Relaxed point defects in ThF3I (Pnma)

Each is one defect in a periodic cell, named by the atoms that it adds and removes. Nearby atoms may have rearranged, and its site needn't be the most stable one. Unless it was free, the lattice is the bulk crystal's, which may come from another functional.

O in place of one F atom (F35I12OTh12, atomic moments summing to 0.7 μB), loosely relaxed in r2SCAN+rVV10:
60
Lattice="-8.5657 -4.0845 0 0 -4.0845 -10.6075 8.5657 -8.169 0" pbc="T T T"
I -2.879 -13.236 -10.556
I 5.787 -13.271 -10.547
I -2.794 -9.178 -10.543
F -0.338 -15.315 -9.982
F -0.313 -11.221 -9.975
O -0.051 -7.142 -10.027
Th 0.817 -9.112 -9.014
Th 0.806 -5.19 -9.032
Th 0.897 -13.28 -8.931
F 3.17 -13.281 -8.066
F -5.384 -9.214 -8.092
F 3.179 -9.178 -8.093
F -3.188 -11.236 -8.034
F 5.368 -11.235 -8.044
F -3.176 -7.146 -8.028
F -1.135 -13.276 -7.901
F 1.066 -11.221 -7.927
F -7.52 -7.172 -7.93
F 1.227 -7.145 -7.853
F -1.131 -9.172 -7.835
F -1.125 -5.129 -7.822
Th -3.43 -9.191 -6.956
Th 5.134 -9.196 -6.953
Th -3.392 -5.104 -6.945
F 3.971 -11.241 -6
F -4.593 -7.146 -6.008
F 3.965 -7.147 -6
I 1.481 -13.289 -5.331
I -1.509 -11.238 -5.296
I 1.51 -9.206 -5.334
I -1.497 -7.145 -5.271
I 1.481 -5.091 -5.323
I -1.492 -3.056 -5.284
F -3.981 -9.192 -4.597
F 4.587 -9.191 -4.589
F -3.981 -5.112 -4.593
Th -5.186 -7.151 -3.662
Th 3.412 -11.232 -3.626
Th 3.374 -7.157 -3.647
F 1.106 -11.218 -2.772
F 1.102 -7.167 -2.77
F -1.163 -9.19 -2.744
F 7.402 -9.204 -2.732
F -1.171 -5.087 -2.718
F 1.163 -3.059 -2.71
F 3.173 -9.189 -2.558
F -5.403 -5.113 -2.569
F 3.179 -5.115 -2.57
F 5.377 -7.152 -2.524
F -3.186 -7.144 -2.523
F -3.199 -3.066 -2.511
Th -0.901 -11.246 -1.721
Th -0.905 -7.133 -1.708
Th -0.844 -3.056 -1.573
F 0.347 -5.177 -0.798
F 0.366 -0.957 -0.816
F 0.227 -9.195 -0.694
I 2.981 -3.118 -0.081
I 2.815 -7.178 -0.037
I -5.764 -3.075 -0.028
